Computed properties of Pd2Ge3 (Pnma)

The starting structure is a guess, made by putting other elements into another crystal's structure, and relaxing or resizing it with learned potentials.

Method
Structure relaxed by r2SCAN in our DFT code. Relaxed separately: PBEsol (our DFT code), the machine-learned potential SevenNet-0 and the hybrid HSE06 (our DFT code).

Computing times, on virtual CPUs of a shared AMD EPYC server
Method | k-points | One run
r2SCAN (our DFT code) | 2×10×5 | 73 s on 4 CPUs
r2SCAN (VASP) | 2×10×5 | not given
PBEsol (our DFT code) | 2×10×5 | 84 s on 2 CPUs
r2SCAN-L (VASP) | 2×10×5 | not given
r2SCAN+rVV10 (our DFT code) | 2×10×5 | 66 s on 2 CPUs
HSE06 (our DFT code) | 2×10×5 | 78 s on 12 CPUs
HISS (our DFT code) | 2×10×5 | 1.8 min on 12 CPUs
SevenNet-0 | n/a | under 1 s on 1 CPU
One run is the wall time to compute the 20-atom cell from scratch, at fixed geometry with those k-points, plus any analysis of its bands, orbitals and charges, which differs between methods.

HSE06 tends to make a metal's bands too wide and its moments too large, so a GGA is often nearer to measurement. The density of states is a broadened average over interpolated bands, and can be 20% or more from the value at the Fermi level itself.

Properties
Method | Formation energy (eV/atom) | Bulk modulus (GPa) | Density of states within 0.4 eV of E_F (states/eV per atom) | Shear modulus (GPa)
r2SCAN | −0.261 | n/a | 0.23 | n/a
PBEsol | −0.366 | 119 | 0.24 | 53
SevenNet-0 | −0.325 | 95 | n/a | 20
HSE06 | −0.385 | n/a | 0.18 | n/a

Stability
At 0 K, PBEsol finds no imaginary vibration at the zone centre, though SevenNet-0 finds it unstable, with imaginary vibration in a supercell of 40 atoms (down to 31i cm⁻¹).

Structure
The crystal is orthorhombic (Pnma). Its primitive cell in POSCAR format:
Pd2Ge3
1.0
16.7886 0 0
0 3.2362 0
0 0 6.3403
Ge Pd
12 8
Direct
0.0694 0.25 0.5479
0.9306 0.75 0.4521
0.4306 0.75 0.0479
0.5694 0.25 0.9521
0.2724 0.25 0.8345
0.7276 0.75 0.1655
0.2276 0.75 0.3345
0.7724 0.25 0.6655
0.3873 0.25 0.5786
0.6127 0.75 0.4214
0.1127 0.75 0.0786
0.8873 0.25 0.9214
0.0036 0.25 0.1916
0.9964 0.75 0.8084
0.4964 0.75 0.6916
0.5036 0.25 0.3084
0.3304 0.25 0.2007
0.6696 0.75 0.7993
0.1696 0.75 0.7007
0.8304 0.25 0.2993